Relaxed surfaces of C9Ti10Sn2 (R-3m)

Miller indices refer to the conventional cell with roughly a = 3.1 Å, c = 89.4 Å. A slab's termination, or an adsorbate's site, needn't be the most stable one. Unless it was free, the lattice is the bulk crystal's, which may come from another functional.

A (0001) slab (9 C, 2 Sn and 10 Ti atoms), relaxed in r2SCAN:
21
Lattice="3.0918 0 0 -1.5459 2.6776 0 0 0 41.4732" pbc="T T F"
Sn 0 0 7.18
Ti 1.546 0.893 9.698
C 0 1.785 10.746
Ti 0 0 12.107
C 1.546 0.893 13.283
Ti 0 1.785 14.549
C 0 0 15.776
Ti 1.546 0.893 17.015
C 0 1.785 18.258
Ti 0 0 19.494
C 1.546 0.893 20.737
Ti 0 1.785 21.979
C 0 0 23.215
Ti 1.546 0.893 24.459
C 0 1.785 25.697
Ti 0 0 26.925
C 1.546 0.893 28.19
Ti 0 1.785 29.366
C 0 0 30.728
Ti 1.546 0.893 31.775
Sn 0 1.785 34.293

A (0 1 -1 11) slab (36 C, 8 Sn and 40 Ti atoms), relaxed in r2SCAN with the first 32 atoms held:
84
Lattice="3.0918 0 0 1.5459 31.3445 0 0 0 24.7748" pbc="T T F"
C 3.092 5.01 10.523
Ti 3.092 21.936 10.466
Ti 1.546 14.141 10.715
C 3.092 28.386 10.714
Sn 3.092 11.642 10.831
Ti 1.546 3.449 10.948
C 1.546 20.484 10.927
Ti 1.546 26.934 11.175
C 3.092 2.046 11.425
Ti 3.092 19.033 11.388
C 3.092 25.474 11.633
C 1.546 17.557 11.842
Ti 1.546 0.57 11.878
Ti 1.546 24.013 12.091
Ti 3.092 16.154 12.319
C 1.546 30.464 12.339
Sn 1.546 7.96 12.436
Ti 3.092 5.462 12.552
C 3.092 22.561 12.552
C 1.546 14.593 12.744
Ti 3.092 29.012 12.8
Ti 1.546 21.097 13.009
C 1.546 4.171 13.065
Ti 3.092 13.302 13.258
C 1.546 27.547 13.257
Sn 1.546 10.804 13.373
Ti 3.092 2.611 13.491
C 3.092 19.645 13.47
Ti 3.092 26.095 13.718
Ti 1.546 18.194 13.931
C 1.546 1.207 13.968
C 1.546 24.635 14.176
Sn 1.546 9.584 7.041
Ti 3.092 7.112 7.561
C 3.092 23.912 7.609
Sn 1.546 12.439 7.763
C 1.546 16.015 7.779
C 1.546 5.845 7.927
Ti 3.092 30.475 7.903
Ti 1.546 22.681 8.015
Ti 3.092 14.947 8.123
C 1.546 29.234 8.129
C 3.092 21.219 8.387
Ti 3.092 4.326 8.543
C 1.546 2.887 8.844
Ti 3.092 27.688 8.761
Ti 1.546 19.845 8.95
C 1.546 26.367 9.093
C 3.092 18.421 9.302
Ti 3.092 1.495 9.421
Ti 3.092 24.826 9.504
Ti 1.546 16.984 9.696
C 3.092 31.296 9.72
Sn 3.092 8.882 9.79
Ti 1.546 6.344 10.031
C 1.546 23.382 10.003
C 3.092 15.394 10.195
Ti 1.546 29.846 10.328
C 3.092 16.735 14.389
Ti 1.546 31.083 14.373
Ti 3.092 23.187 14.558
Ti 1.546 15.276 14.806
C 3.092 29.642 14.872
Ti 1.546 4.585 15.133
C 1.546 21.722 15.174
Sn 3.092 7.071 15.344
C 3.092 13.728 15.315
Ti 1.546 28.203 15.381
Ti 3.092 20.2 15.46
C 3.092 3.342 15.616
Ti 1.546 12.373 15.775
C 3.092 26.656 15.796
Ti 1.546 1.788 15.943
C 1.546 18.81 16.031
Ti 1.546 25.339 16.129
Sn 3.092 9.914 16.201
Ti 3.092 17.367 16.339
C 3.092 0.471 16.486
C 3.092 23.791 16.76
Ti 3.092 30.331 16.86
C 1.546 15.87 16.958
Ti 1.546 22.551 16.989
Ti 3.092 14.57 17.2
C 1.546 29.109 17.268

A (0 1 -1 11) slab (36 C, 8 Sn and 40 Ti atoms), relaxed in r2SCAN with the first 37 atoms held:
84
Lattice="3.0918 0 0 1.5459 31.3445 0 0 0 27.8549" pbc="T T F"
Ti 3.092 24.418 11.733
Ti 1.546 16.517 11.946
C 3.092 30.874 11.983
C 1.546 22.958 12.191
C 3.092 15.041 12.399
Ti 1.546 29.398 12.436
Ti 3.092 21.497 12.649
Ti 1.546 13.638 12.876
C 3.092 27.948 12.897
Sn 3.092 5.444 12.994
Ti 1.546 2.946 13.109
C 1.546 20.045 13.11
C 3.092 12.077 13.302
Ti 1.546 26.496 13.358
C 3.092 1.655 13.623
Ti 3.092 18.581 13.567
Ti 1.546 10.786 13.815
C 3.092 25.031 13.815
Sn 3.092 8.288 13.931
Ti 1.546 0.095 14.049
C 1.546 17.129 14.028
Ti 1.546 23.579 14.276
Ti 3.092 15.678 14.489
C 1.546 30.036 14.525
C 3.092 22.119 14.734
C 1.546 14.202 14.942
Ti 3.092 28.56 14.979
Ti 1.546 20.659 15.192
Ti 3.092 12.799 15.419
C 1.546 27.109 15.44
Sn 1.546 4.606 15.536
Ti 3.092 2.108 15.652
C 3.092 19.207 15.653
C 1.546 11.239 15.844
Ti 3.092 25.657 15.901
Ti 1.546 17.742 16.11
C 1.546 0.816 16.166
Ti 1.546 30.814 7.54
C 3.092 29.565 7.789
Ti 1.546 28.039 8.431
C 3.092 26.647 8.74
Ti 1.546 1.743 9.136
Ti 1.546 25.202 9.303
C 3.092 0.377 9.371
C 3.092 23.74 9.645
Ti 3.092 30.202 9.987
Sn 1.546 6.282 10.189
Ti 1.546 22.325 10.209
C 1.546 28.755 10.357
Ti 3.092 3.861 10.61
C 3.092 20.844 10.565
Sn 1.546 9.112 10.94
C 1.546 12.683 10.874
Ti 3.092 27.306 10.876
C 1.546 2.518 11.05
Ti 1.546 19.426 11.114
Ti 3.092 11.636 11.238
C 1.546 25.846 11.271
C 3.092 17.94 11.442
Ti 3.092 0.972 11.54
Ti 3.092 9.921 16.375
C 1.546 24.214 16.401
Sn 1.546 7.387 16.637
C 3.092 16.31 16.564
Ti 3.092 22.733 16.732
Ti 1.546 30.579 16.664
C 3.092 29.34 16.854
Ti 1.546 14.844 16.98
C 1.546 21.313 17.278
C 3.092 13.395 17.472
Ti 3.092 19.828 17.637
Ti 1.546 11.946 17.896
Ti 1.546 1.299 18.248
C 1.546 18.414 18.195
C 3.092 10.409 18.434
Ti 3.092 16.939 18.54
Sn 3.092 3.806 18.561
C 3.092 0.305 18.705
Ti 1.546 9.079 18.937
C 1.546 15.503 19.103
Sn 3.092 6.618 19.419
Ti 3.092 14.09 19.41
C 1.546 12.577 20.048
Ti 3.092 11.3 20.308

A (0 1 -1 11) slab (36 C, 8 Sn and 40 Ti atoms), relaxed in r2SCAN:
84
Lattice="3.0918 0 0 1.5459 31.3445 0 0 0 24.6623" pbc="T T F"
Sn 3.092 8.643 7.159
Ti 1.546 11.084 7.558
Ti 3.092 18.371 7.562
C 3.092 1.414 7.674
C 1.546 17.108 7.78
C 3.092 24.765 7.761
Ti 1.546 0.138 8.017
Ti 1.546 23.538 8.18
Ti 3.092 15.594 8.396
C 1.546 30.027 8.435
C 3.092 22.045 8.547
C 1.546 14.18 8.664
Ti 3.092 28.636 8.947
Sn 1.546 4.699 8.995
Ti 1.546 20.714 9.106
Ti 3.092 12.817 9.238
C 1.546 27.214 9.272
Ti 3.092 2.201 9.394
C 3.092 19.177 9.387
C 1.546 11.261 9.551
Ti 3.092 25.718 9.646
Sn 1.546 7.471 9.799
Ti 3.092 9.95 9.978
Ti 1.546 17.714 9.978
C 1.546 0.902 10.051
C 1.546 24.217 10.16
C 3.092 16.248 10.346
Ti 1.546 30.68 10.507
Ti 3.092 22.779 10.659
Ti 1.546 14.814 10.856
C 3.092 29.267 10.932
C 1.546 21.279 11.069
C 3.092 13.325 11.247
Ti 1.546 27.768 11.362
Ti 3.092 19.81 11.549
Ti 1.546 11.889 11.669
Sn 3.092 3.857 11.839
C 3.092 26.312 11.79
C 1.546 18.35 11.973
Ti 1.546 1.378 12.065
C 3.092 10.278 12.056
Ti 1.546 24.859 12.194
Ti 3.092 16.863 12.468
C 3.092 0.1 12.607
Ti 1.546 9 12.597
C 3.092 23.372 12.69
Sn 3.092 6.52 12.823
C 1.546 15.41 12.873
Ti 3.092 29.833 12.993
Ti 1.546 21.912 13.113
Ti 3.092 13.954 13.301
C 1.546 28.397 13.415
C 3.092 20.443 13.593
C 1.546 12.455 13.73
Ti 3.092 26.908 13.806
Ti 1.546 18.943 14.004
Ti 3.092 11.042 14.156
C 1.546 25.474 14.316
C 3.092 17.505 14.502
C 1.546 9.475 14.612
Ti 3.092 0.427 14.684
Ti 3.092 24.008 14.685
Sn 1.546 2.907 14.864
Ti 1.546 16.004 15.016
C 3.092 30.461 15.112
Ti 3.092 8.177 15.268
C 1.546 22.545 15.275
C 3.092 14.508 15.39
Ti 1.546 28.905 15.424
Ti 3.092 21.008 15.556
Sn 1.546 5.679 15.667
Ti 1.546 13.086 15.715
C 3.092 27.542 15.998
C 1.546 19.677 16.116
C 3.092 11.695 16.227
Ti 1.546 26.128 16.267
Ti 3.092 18.184 16.482
Ti 1.546 10.24 16.645
C 1.546 16.957 16.901
C 3.092 24.614 16.882
C 3.092 8.963 16.988
Ti 1.546 23.351 17.1
Ti 3.092 30.638 17.104
Sn 3.092 1.734 17.503

A (01-18) slab (36 C, 8 Sn and 40 Ti atoms), relaxed in r2SCAN with the first 34 atoms held:
84
Lattice="3.0918 0 0 0 30.6116 0 0 0 24.8373" pbc="T T F"
Ti 1.546 0.818 10.531
Sn 1.546 8.229 10.474
C 0 19.959 10.534
Ti 0 5.749 10.797
Ti 0 13.62 10.849
C 1.546 24.991 10.823
Ti 1.546 18.552 11.114
C 0 30.022 11.112
Sn 1.546 11.141 11.172
C 1.546 4.505 11.416
Ti 0 23.573 11.401
C 0 17.119 11.688
Ti 1.546 28.613 11.692
Ti 0 2.985 11.969
C 1.546 22.165 11.981
Ti 1.546 15.76 12.28
C 0 27.192 12.269
C 1.546 1.626 12.561
Ti 0 20.743 12.557
C 0 14.24 12.833
Ti 1.546 25.783 12.849
Ti 0 0.193 13.135
Sn 0 7.605 13.077
C 1.546 19.335 13.137
Ti 1.546 5.125 13.4
C 0 24.366 13.426
Ti 1.546 12.996 13.453
Ti 0 17.927 13.718
C 1.546 29.397 13.715
Sn 0 10.516 13.776
C 0 3.881 14.02
Ti 1.546 22.949 14.004
C 1.546 16.494 14.292
Ti 0 27.989 14.295
C 1.546 2.659 7.556
Sn 0 8.845 7.601
Ti 0 21.82 7.554
C 0 15.281 7.787
Ti 1.546 26.884 7.848
C 1.546 20.591 7.897
Ti 0 1.434 7.999
Sn 0 11.706 8.075
Ti 1.546 14.225 8.19
C 0 25.626 8.189
Ti 1.546 6.456 8.278
C 1.546 30.573 8.524
Ti 0 19.121 8.644
C 0 5.282 8.791
Ti 1.546 24.205 8.929
C 1.546 17.8 9.088
Ti 0 29.303 9.174
Ti 1.546 3.619 9.289
C 0 22.795 9.319
Ti 0 16.356 9.594
C 1.546 27.797 9.613
C 0 2.255 9.943
Ti 1.546 21.354 10.036
C 1.546 14.827 10.225
Ti 0 26.428 10.328
Ti 1.546 2.393 14.53
C 0 21.528 14.579
Ti 0 15.086 14.83
C 1.546 26.599 14.876
C 0 1.016 15.193
Ti 1.546 20.121 15.198
C 1.546 13.582 15.472
Ti 0 25.177 15.48
Ti 1.546 30.15 15.637
C 0 18.622 15.747
Ti 0 4.536 16.027
Ti 0 12.263 16.035
C 1.546 23.762 16.005
Sn 1.546 6.955 16.12
Ti 1.546 17.31 16.185
C 0 28.884 16.322
Ti 0 22.376 16.505
C 1.546 3.22 16.647
Sn 1.546 9.863 16.654
Ti 1.546 27.437 16.813
C 0 15.818 16.93
Ti 0 1.9 16.98
C 1.546 21.169 17.001
Ti 1.546 14.578 17.283
C 0 26.268 17.341

A (01-15) slab (36 C, 8 Sn and 40 Ti atoms), relaxed in r2SCAN:
84
Lattice="3.0918 0 0 1.5459 30.0999 0 0 0 29.6341" pbc="T T F"
Sn 1.546 9.076 7.16
Ti 3.092 4.671 7.781
C 1.546 3.469 8.216
Ti 1.546 7.05 9.031
Ti 3.092 2.08 9.093
C 3.092 5.771 9.483
C 1.546 0.763 9.603
Ti 3.092 9.276 9.906
Ti 1.546 4.415 10.328
Ti 1.546 29.534 10.372
C 1.546 8.173 10.763
C 3.092 3.075 10.904
C 3.092 28.157 10.899
C 3.092 17.623 10.991
Ti 3.092 6.748 11.527
Ti 1.546 1.733 11.631
Ti 1.546 16.702 11.58
Ti 1.546 26.838 11.636
Sn 3.092 11.384 11.714
Sn 3.092 14.223 11.889
C 3.092 0.36 12.228
C 1.546 5.421 12.197
C 3.092 25.462 12.176
C 1.546 20.188 12.433
Ti 1.546 9.025 12.642
Ti 3.092 18.999 12.781
Ti 3.092 4.055 12.92
Ti 1.546 24.111 12.91
Ti 3.092 29.119 12.91
C 3.092 7.842 13.434
C 1.546 2.673 13.518
C 3.092 22.788 13.465
C 1.546 27.737 13.518
C 1.546 17.422 13.58
Ti 1.546 6.336 14.144
Ti 1.546 21.319 14.072
Ti 3.092 1.337 14.201
Ti 3.092 26.372 14.173
Ti 3.092 16.325 14.281
Sn 1.546 11.052 14.71
C 3.092 5.019 14.82
C 3.092 19.92 14.814
C 1.546 25.005 14.8
C 3.092 30.034 14.834
Sn 1.546 13.887 14.924
Ti 3.092 8.614 15.353
Ti 3.092 23.602 15.433
Ti 1.546 18.603 15.49
Ti 1.546 28.667 15.462
Ti 1.546 3.62 15.562
C 1.546 7.517 16.054
C 1.546 22.266 16.117
C 3.092 27.302 16.116
C 3.092 2.151 16.169
C 3.092 17.097 16.201
Ti 1.546 0.829 16.725
Ti 3.092 20.884 16.714
Ti 1.546 25.92 16.724
Ti 3.092 5.94 16.853
Ti 1.546 15.914 16.992
C 1.546 4.751 17.202
C 1.546 19.518 17.437
C 3.092 24.579 17.406
C 1.546 29.577 17.458
Sn 3.092 10.716 17.745
Sn 3.092 13.555 17.921
Ti 1.546 23.206 18.003
Ti 3.092 28.201 17.998
Ti 1.546 8.237 18.054
Ti 3.092 18.191 18.107
C 3.092 7.317 18.643
C 3.092 21.864 18.73
C 1.546 26.882 18.735
C 1.546 16.766 18.872
Ti 1.546 20.524 19.306
Ti 3.092 25.505 19.262
Ti 3.092 15.663 19.728
C 1.546 24.176 20.031
C 3.092 19.168 20.151
Ti 3.092 22.859 20.541
Ti 1.546 17.889 20.603
C 1.546 21.47 21.418
Ti 3.092 20.268 21.853
Sn 1.546 15.863 22.474
